Relaxed structures from a DFT study of the 180° domain wall on (10-10) in wurtzite Al0.917Mg0.056Ta0.028N

They can include metastable forms and reference structures, such as a clean host or a free molecule. Learned potentials proposed many of the starting structures, and made any amorphous part.

The alloy with the wall at one place (Al99Mg6N108Ta3), relaxed in r2SCAN+rVV10:
216
Lattice="9.9822 0 0 0 9.3874 0 0.0347 1.5608 24.446" pbc="T T T"
N 2.752 2.272 0.948
N 7.731 5.387 0.934
N 2.735 8.506 0.939
Al 4.697 8.53 0.948
N 7.594 8.517 0.909
Al 4.673 2.261 0.955
N 7.729 2.262 0.954
Al 9.66 2.254 0.975
N 2.731 5.393 0.991
Al 4.721 5.377 0.991
Al 9.658 5.386 0.993
Mg 9.71 8.525 0.957
Al 2.154 0.699 1.839
N 5.249 0.713 1.823
Al 7.149 0.684 1.795
N 0.251 3.824 1.833
N 5.267 3.824 1.818
Al 7.167 3.819 1.812
N 5.236 6.938 1.829
Al 7.162 6.969 1.795
N 0.305 0.804 1.904
Al 2.128 3.779 1.879
N 0.303 6.845 1.908
Al 2.134 6.995 1.883
N 2.806 0.587 3.588
Al 4.642 0.738 3.591
N 7.721 0.691 3.614
Al 9.642 0.735 3.64
Al 4.653 3.833 3.633
N 7.718 3.839 3.613
N 2.8 3.929 3.581
Al 4.639 6.906 3.609
N 7.741 6.946 3.617
Al 9.653 6.926 3.647
Al 9.63 3.815 3.653
N 2.761 6.959 3.668
N 5.245 2.262 4.542
Al 7.179 2.266 4.524
Al 2.153 5.379 4.53
N 5.258 5.398 4.545
Al 7.164 5.386 4.522
N 0.234 8.518 4.547
Al 2.128 8.527 4.485
N 5.285 8.507 4.488
Al 7.24 8.517 4.495
N 0.119 2.275 4.563
Mg 2.162 2.259 4.553
N 0.251 5.377 4.559
Al 4.648 2.322 6.35
N 7.721 2.276 6.332
Al 9.635 2.274 6.346
Al 4.646 5.329 6.33
N 2.757 5.386 6.338
N 7.749 5.375 6.311
Al 9.654 5.37 6.348
N 7.694 8.517 6.338
N 2.772 8.517 6.354
Ta 4.722 8.519 6.354
Al 9.646 8.523 6.351
N 2.804 2.261 6.479
N 0.252 0.69 7.24
N 0.251 6.957 7.232
N 5.28 0.735 7.279
Al 7.243 0.739 7.273
Al 2.135 0.76 7.308
N 0.257 3.826 7.259
Al 2.163 3.816 7.273
N 5.271 3.84 7.257
Al 7.173 3.829 7.255
Al 2.128 6.895 7.272
N 5.271 6.902 7.271
Al 7.246 6.906 7.262
N 7.802 0.802 9.002
N 7.753 3.828 9.043
N 7.795 6.842 8.992
N 2.739 6.932 9.027
N 2.735 0.693 9.074
Al 4.63 0.704 9.145
Al 9.66 0.709 9.075
N 2.762 3.849 9.051
Al 4.656 3.826 9.066
Al 9.655 3.824 9.067
Al 4.632 6.942 9.139
Al 9.654 6.94 9.069
N 5.266 2.27 9.942
Al 7.173 2.272 9.932
Al 7.172 5.378 9.935
N 5.15 8.515 9.941
N 0.277 2.273 9.958
Al 2.175 2.29 9.973
N 0.278 5.383 9.96
Al 2.17 5.38 9.975
N 5.255 5.381 9.964
N 0.243 8.512 9.964
Al 2.166 8.498 9.98
Mg 7.196 8.516 9.962
N 7.739 2.279 11.737
N 2.813 2.37 11.701
N 7.762 5.378 11.738
N 2.786 8.404 11.717
Al 4.665 2.284 11.752
Al 9.656 2.257 11.761
N 2.765 5.387 11.77
Al 4.66 5.374 11.769
Al 9.67 5.381 11.757
Al 4.646 8.502 11.751
Al 9.645 8.527 11.796
N 7.767 8.502 11.918
Al 2.175 3.821 12.643
Al 7.167 3.828 12.637
Al 2.178 6.946 12.644
Al 7.151 6.921 12.604
Al 7.164 10.103 12.61
N 0.266 3.825 12.659
N 5.276 3.831 12.663
N 0.277 6.937 12.662
N 5.261 6.934 12.67
N 0.153 10.098 12.664
Mg 2.193 10.087 12.652
N 5.248 10.088 12.652
N 7.781 3.829 14.434
N 7.789 6.844 14.445
Al 4.641 6.901 14.448
Al 9.725 6.908 14.448
Al 4.631 10.127 14.443
Al 9.711 10.131 14.45
N 2.771 3.824 14.462
Al 4.659 3.818 14.453
Al 9.676 3.814 14.461
N 2.757 6.953 14.486
N 7.764 10.182 14.475
N 2.796 10.066 14.61
N 5.24 2.266 15.325
N 0.266 5.373 15.344
Al 2.189 5.369 15.347
N 5.265 5.37 15.328
N 5.305 8.515 15.295
Ta 7.268 8.499 15.334
N 0.276 2.273 15.354
Al 2.208 2.261 15.36
Al 7.152 2.345 15.355
Al 7.175 5.311 15.365
N 0.153 8.512 15.357
Al 2.162 8.519 15.356
Al 0.368 2.258 17.246
N 2.298 2.281 17.239
Al 5.344 2.282 17.232
N 7.224 2.374 17.183
Al 0.357 5.373 17.233
N 2.267 5.371 17.231
Al 5.338 5.386 17.229
N 7.274 5.389 17.238
N 7.258 8.41 17.23
N 2.272 8.505 17.23
Al 0.363 8.527 17.267
Al 5.285 8.505 17.26
N 4.708 6.943 17.973
Al 2.867 3.824 18.098
N 4.753 3.835 18.122
Al 7.849 3.826 18.107
N 9.747 3.827 18.109
Al 2.857 6.937 18.071
N 9.776 6.94 18.099
Al 2.845 10.092 18.082
N 4.77 10.083 18.105
N 9.864 10.086 18.112
Al 7.89 6.889 18.157
Mg 7.848 10.139 18.16
Al 0.362 3.812 19.903
N 2.259 3.809 19.902
Al 5.364 3.813 19.928
N 7.271 3.822 19.93
Al 0.358 6.943 19.913
N 2.285 6.942 19.922
Mg 5.352 6.948 19.912
N 7.397 6.942 19.935
Al 0.374 10.094 19.904
N 2.279 10.099 19.907
Al 5.363 10.089 19.954
N 7.223 10.078 20.072
Al 2.891 5.348 20.74
Al 2.885 8.547 20.735
Al 2.875 2.261 20.795
N 4.762 2.268 20.825
Al 7.852 2.253 20.837
N 9.762 2.272 20.802
Al 7.869 5.384 20.807
N 9.783 5.37 20.824
Al 7.866 8.513 20.815
N 9.787 8.512 20.794
N 4.734 5.279 20.887
N 4.718 8.61 20.885
Al 0.357 2.252 22.602
N 2.268 2.262 22.612
Al 5.376 2.259 22.619
N 7.256 2.279 22.648
Al 0.313 5.34 22.614
N 2.251 5.315 22.604
Al 5.398 5.322 22.598
N 7.288 5.391 22.648
Al 0.301 8.56 22.585
N 2.248 8.579 22.597
Al 5.398 8.578 22.592
N 7.276 8.484 22.652
N 9.74 10.091 23.384
Al 2.878 3.759 23.517
N 4.79 3.815 23.524
Al 7.856 3.809 23.52
N 9.781 3.811 23.516
N 4.742 6.947 23.495
Al 7.888 6.95 23.505
N 9.883 6.948 23.52
Ta 2.771 6.953 23.505
Al 2.868 10.138 23.511
N 4.779 10.089 23.513
Al 7.856 10.089 23.505
